Relaxed structures from a DFT study of W on S's site in free-standing monolayer WSSe (Janus 2H)

They can include metastable forms and reference structures, such as a clean host or a free molecule. Learned potentials proposed many of the starting structures, and made any amorphous part.

A slab (S35Se36W37, charge +2), relaxed in rev-vdW-DF2:
108
Lattice="19.4273 0 0 -9.7137 16.8245 0 0 0 19" pbc="T T F"
Se 3.33 1.8 7.799
Se 16.097 1.8 7.799
Se 0 1.872 7.762
Se -1.624 4.746 7.838
Se 1.624 4.747 7.838
Se 6.506 1.863 7.902
Se 9.714 1.868 7.916
Se 12.921 1.863 7.902
Se 4.868 4.692 7.906
Se 8.101 4.688 7.925
Se 11.326 4.688 7.925
Se 14.559 4.692 7.906
Se 0 7.512 7.939
Se 0 13.069 7.948
Se -4.831 15.851 7.916
Se -1.609 15.871 7.923
Se 1.609 15.871 7.923
Se 4.831 15.851 7.915
Se -3.254 7.488 7.953
Se 3.254 7.488 7.952
Se 6.482 7.498 7.95
Se 9.714 7.5 7.952
Se 12.945 7.498 7.95
Se -4.869 10.289 7.968
Se -1.625 10.279 7.96
Se 1.625 10.279 7.96
Se 4.869 10.289 7.968
Se 8.101 10.301 7.972
Se 11.326 10.301 7.973
Se -6.492 13.095 7.968
Se -3.238 13.067 7.952
Se 3.238 13.067 7.952
Se 6.492 13.095 7.968
Se 9.714 13.105 7.981
Se -8.125 15.912 7.961
Se 8.125 15.912 7.961
W 1.684 2.81 9.442
W 17.743 2.81 9.442
W 6.484 -0.001 9.628
W 9.714 -0.001 9.638
W 12.943 -0.001 9.628
W 4.86 2.805 9.592
W 8.099 2.809 9.633
W 11.328 2.809 9.633
W 14.567 2.805 9.592
W 0 5.595 9.608
W 3.235 5.582 9.632
W 6.478 5.611 9.646
W 12.949 5.611 9.646
W 16.192 5.582 9.632
W -6.458 16.821 9.607
W 6.458 16.821 9.607
W 0 0.168 9.695
W 9.714 5.617 9.652
W -1.623 8.399 9.67
W 1.623 8.399 9.67
W 4.863 8.411 9.678
W 8.097 8.421 9.678
W 11.33 8.421 9.678
W 14.564 8.411 9.678
W -6.482 11.228 9.689
W -3.241 11.209 9.68
W 0 11.205 9.674
W 3.241 11.21 9.68
W 6.482 11.228 9.689
W 9.714 11.234 9.696
W -4.853 14.017 9.666
W -1.618 14.014 9.659
W 1.618 14.014 9.658
W 4.853 14.017 9.666
W -8.102 14.053 9.688
W 8.102 14.053 9.688
S 3.207 1.871 11.097
S 16.22 1.871 11.097
S 6.465 1.876 11.158
S 9.714 1.872 11.177
S 12.962 1.876 11.158
W 0 2.435 11.23
S -1.557 4.582 11.18
S 1.557 4.582 11.179
S 4.857 4.651 11.166
S 8.095 4.67 11.186
S 11.332 4.67 11.186
S 14.57 4.651 11.166
S -3.238 7.439 11.2
S 0 7.443 11.19
S 3.238 7.44 11.2
S 6.48 7.465 11.211
S 9.714 7.474 11.214
S 12.948 7.465 11.212
S -4.861 10.28 11.225
S -1.619 10.266 11.217
S 1.619 10.266 11.217
S 4.861 10.28 11.225
S 8.096 10.287 11.232
S 11.331 10.287 11.232
S -6.476 13.111 11.224
S -3.234 13.088 11.211
S 0 13.085 11.206
S 3.234 13.088 11.211
S 6.476 13.111 11.223
S 9.714 13.116 11.238
S -4.85 15.906 11.173
S -1.618 15.898 11.185
S 1.618 15.898 11.184
S 4.85 15.906 11.173
S -8.087 15.98 11.194
S 8.086 15.98 11.194

A slab (S35Se36W37, charge +1, net moment 1 μB), relaxed in rev-vdW-DF2:
108
Lattice="19.4273 0 0 -9.7137 16.8245 0 0 0 19" pbc="T T F"
Se 0 1.867 7.713
Se 3.309 1.812 7.775
Se 16.118 1.812 7.774
Se -1.629 4.742 7.788
Se 1.629 4.742 7.788
Se 6.494 1.865 7.881
Se 9.714 1.869 7.897
Se 12.933 1.865 7.881
Se 4.862 4.684 7.876
Se 8.098 4.68 7.903
Se 11.329 4.68 7.903
Se 14.565 4.684 7.875
Se -3.254 7.486 7.903
Se 0 7.53 7.869
Se 3.254 7.485 7.903
Se 6.48 7.487 7.915
Se 9.714 7.487 7.92
Se 12.947 7.487 7.915
Se -4.867 10.287 7.922
Se -1.627 10.291 7.908
Se 1.627 10.291 7.908
Se 4.867 10.287 7.922
Se 8.099 10.288 7.927
Se 11.329 10.288 7.927
Se -6.489 13.09 7.916
Se -3.24 13.077 7.909
Se 0 13.081 7.907
Se 3.24 13.077 7.909
Se 6.489 13.09 7.916
Se 9.714 13.088 7.921
Se -8.121 15.897 7.884
Se -4.841 15.862 7.88
Se -1.613 15.881 7.895
Se 1.613 15.881 7.895
Se 4.842 15.862 7.88
Se 8.122 15.898 7.884
W 1.631 2.809 9.407
W 17.795 2.809 9.406
W 0 5.62 9.534
W 9.714 -0.001 9.613
W 12.953 -0.002 9.599
W 0 0.126 9.596
W 4.843 2.802 9.566
W 8.093 2.804 9.612
W 11.335 2.804 9.612
W 14.584 2.802 9.566
W -3.225 5.584 9.586
W 3.224 5.584 9.587
W 6.471 5.606 9.617
W 9.714 5.611 9.626
W 12.956 5.606 9.616
W -1.622 8.409 9.611
W 1.622 8.409 9.611
W 4.859 8.41 9.633
W 8.095 8.414 9.639
W 11.332 8.414 9.639
W 14.568 8.41 9.633
W -6.482 11.225 9.64
W -3.241 11.215 9.632
W 0 11.213 9.624
W 3.241 11.215 9.632
W 6.482 11.225 9.64
W 9.714 11.225 9.644
W -8.107 14.045 9.626
W -4.86 14.019 9.62
W -1.62 14.019 9.62
W 1.62 14.019 9.62
W 4.86 14.019 9.621
W 8.107 14.045 9.626
W -6.482 16.817 9.563
W -3.239 16.823 9.599
W 6.482 16.818 9.563
S 3.165 1.866 11.057
S 6.449 1.872 11.132
S 12.978 1.873 11.132
S 16.263 1.866 11.057
S -1.524 4.587 11.113
S 1.523 4.586 11.113
S 4.837 4.651 11.132
S 14.59 4.652 11.132
S -3.228 7.445 11.149
S 3.228 7.445 11.149
S 0 7.456 11.127
S -4.872 15.904 11.133
S 4.872 15.905 11.133
S -8.119 15.972 11.135
S 8.12 15.972 11.135
S 9.714 1.87 11.153
S 8.088 4.669 11.159
S 11.339 4.669 11.159
S 6.472 7.467 11.172
S 9.714 7.474 11.178
S 12.955 7.467 11.172
S -4.859 10.281 11.176
S -1.619 10.271 11.164
S 1.619 10.271 11.164
S 4.859 10.282 11.176
S 8.095 10.286 11.184
S 11.332 10.286 11.184
S -6.485 13.11 11.171
S -3.24 13.09 11.167
S 0 13.085 11.163
S 3.24 13.09 11.167
S 6.485 13.11 11.171
S 9.714 13.11 11.177
S -1.624 15.896 11.153
S 1.625 15.896 11.153
W -0.001 2.414 11.287

A slab (S35Se36W37, net moment 2 μB), relaxed in rev-vdW-DF2:
108
Lattice="19.4273 0 0 -9.7137 16.8245 0 0 0 19" pbc="T T F"
Se 0.012 1.863 7.709
Se 16.142 1.834 7.762
Se 3.255 1.861 7.797
Se 12.941 1.872 7.845
Se -1.612 4.731 7.762
Se 1.633 4.698 7.79
Se 4.865 4.674 7.84
Se 14.574 4.672 7.841
Se -3.245 7.485 7.846
Se 0.004 7.517 7.813
Se 3.247 7.488 7.833
Se -1.626 10.293 7.845
Se 1.619 10.294 7.839
Se 4.86 10.281 7.846
Se -0.008 13.09 7.847
Se 3.228 13.08 7.839
Se 6.472 13.073 7.834
Se 9.718 13.079 7.842
Se -8.08 15.88 7.799
Se -4.848 15.884 7.839
Se 1.605 15.89 7.845
Se 4.824 15.867 7.812
Se 8.08 15.866 7.792
Se 6.476 1.872 7.853
Se 9.71 1.872 7.86
Se 8.1 4.673 7.861
Se 11.336 4.673 7.862
Se 6.483 7.477 7.855
Se 9.719 7.475 7.865
Se 12.954 7.475 7.863
Se -4.861 10.283 7.861
Se 8.1 10.277 7.855
Se 11.336 10.278 7.862
Se -6.478 13.084 7.854
Se -3.242 13.086 7.853
Se -1.622 15.892 7.853
W -1.599 2.792 9.415
W -0.013 0.041 9.489
W 3.234 0.002 9.53
W 1.579 2.796 9.487
W 4.84 2.805 9.55
W 14.589 2.791 9.538
W -3.217 5.597 9.54
W 0.015 5.632 9.503
W 3.237 5.611 9.538
W 1.623 8.42 9.546
W 4.852 14.014 9.546
W 8.092 14.02 9.539
W 3.235 16.819 9.549
W 6.461 16.8 9.504
W 6.471 0.001 9.565
W 9.71 0 9.57
W 8.09 2.804 9.576
W 11.336 2.801 9.573
W 6.475 5.607 9.568
W 9.717 5.606 9.579
W 12.963 5.601 9.572
W -4.852 8.41 9.574
W -1.616 8.417 9.55
W 4.857 8.413 9.562
W 8.097 8.411 9.574
W 11.337 8.41 9.58
W -6.478 11.221 9.577
W -3.239 11.219 9.57
W -0.001 11.219 9.56
W 3.237 11.217 9.558
W 6.476 11.217 9.562
W 9.714 11.218 9.569
W -8.104 14.035 9.552
W -4.861 14.024 9.565
W -1.623 14.023 9.567
W 1.616 14.02 9.559
S 16.274 1.83 11.036
S -1.539 4.617 11.037
S 3.168 1.865 11.069
S 6.453 1.871 11.105
S 9.713 1.867 11.114
S 12.976 1.862 11.095
S 1.586 4.647 11.052
S 4.84 4.671 11.094
S 8.09 4.673 11.116
S 11.344 4.668 11.116
S 14.603 4.654 11.091
S -3.219 7.459 11.096
S 0.008 7.476 11.076
S 3.23 7.471 11.091
S 6.471 7.477 11.11
S 9.715 7.477 11.12
S 12.961 7.47 11.117
S -4.855 10.283 11.115
S -1.616 10.279 11.103
S 1.619 10.281 11.097
S 4.855 10.283 11.102
S 8.093 10.287 11.11
S 11.331 10.286 11.117
S -6.488 13.105 11.106
S -3.242 13.09 11.11
S 0 13.086 11.104
S 3.238 13.086 11.097
S 6.477 13.096 11.092
S 9.708 13.102 11.096
S -4.873 15.9 11.095
S -1.625 15.892 11.109
S 1.622 15.889 11.102
S 4.861 15.885 11.076
S 8.101 15.933 11.053
S -8.125 15.953 11.07
W -0.149 1.958 11.291

A slab (S35Se36W37, charge -1, net moment 1 μB), relaxed in rev-vdW-DF2:
108
Lattice="19.4273 0 0 -9.7137 16.8245 0 0 0 19" pbc="T T F"
Se 1.63 4.845 7.741
Se 7.954 15.796 7.743
Se 3.276 1.848 7.934
Se 4.89 4.676 7.905
Se 8.128 4.662 7.95
Se -0.023 7.523 7.91
Se 3.251 7.544 7.871
Se 6.498 7.476 7.904
Se 9.749 7.457 7.944
Se 1.588 10.317 7.905
Se 4.841 10.291 7.885
Se 8.107 10.262 7.904
Se 11.359 10.257 7.949
Se 6.425 13.042 7.871
Se -0.041 13.11 7.95
Se 3.193 13.096 7.905
Se 9.728 13.055 7.905
Se -8.056 15.864 7.932
Se 4.807 15.888 7.911
Se 0.077 1.825 7.953
Se 6.478 1.882 7.98
Se 9.727 1.872 7.976
Se 12.982 1.872 7.969
Se 16.258 1.863 7.966
Se -1.578 4.618 7.966
Se 14.62 4.645 7.991
Se 11.373 4.659 7.975
Se -3.224 7.45 7.969
Se 12.985 7.449 7.975
Se -4.852 10.268 7.976
Se -1.645 10.301 7.953
Se -6.485 13.076 7.979
Se -3.269 13.102 7.985
Se -4.879 15.902 7.996
Se -1.649 15.909 7.986
Se 1.59 15.904 7.953
W 1.735 3.071 9.524
W 9.547 16.591 9.523
W 0.062 5.649 9.604
W 6.493 5.622 9.632
W 3.256 5.684 9.575
W 1.623 8.448 9.607
W 4.865 8.437 9.603
W 8.106 8.405 9.63
W 3.224 11.225 9.614
W 6.459 11.198 9.603
W 9.71 11.194 9.632
W 4.829 14 9.607
W 8.039 13.967 9.575
W 6.472 16.753 9.605
W 3.229 0.002 9.721
W 6.451 0.017 9.707
W 9.704 0.005 9.689
W -1.498 2.734 9.705
W 4.847 2.841 9.662
W 8.107 2.813 9.684
W 11.358 2.794 9.69
W 14.621 2.764 9.687
W -3.178 5.584 9.686
W 9.737 5.601 9.671
W 12.989 5.586 9.695
W -4.835 8.395 9.69
W -1.616 8.429 9.663
W 11.351 8.395 9.671
W -3.247 11.222 9.688
W -0.013 11.233 9.652
W 12.95 11.201 9.684
W -4.884 14.032 9.707
W -1.64 14.033 9.69
W 1.598 14.024 9.652
W 11.296 14.008 9.662
W 3.225 16.814 9.663
W 0.645 1.5 11.046
S 3.251 7.523 11.143
S 6.444 13.052 11.144
S 12.985 1.844 11.223
S 16.289 1.784 11.196
S 3.181 1.922 11.235
S 6.459 1.909 11.223
S 9.724 1.874 11.229
S -1.494 4.63 11.195
S 14.629 4.64 11.225
S 4.849 4.739 11.159
S 8.096 4.693 11.203
S 11.354 4.666 11.226
S 1.673 4.8 11.166
S -3.199 7.461 11.223
S 0.029 7.502 11.167
S 6.473 7.495 11.16
S 9.714 7.477 11.198
S 12.969 7.463 11.226
S -4.855 10.27 11.229
S -1.611 10.292 11.211
S 1.622 10.294 11.17
S 4.847 10.288 11.152
S 8.078 10.275 11.16
S 11.316 10.27 11.203
S -6.517 13.079 11.223
S -3.255 13.09 11.235
S -0.006 13.09 11.208
S 3.229 13.077 11.17
S 9.653 13.059 11.159
S 8.015 15.781 11.164
S -8.169 15.908 11.236
S -1.632 15.902 11.235
S 1.615 15.879 11.211
S 4.852 15.853 11.167
S -4.873 15.898 11.259
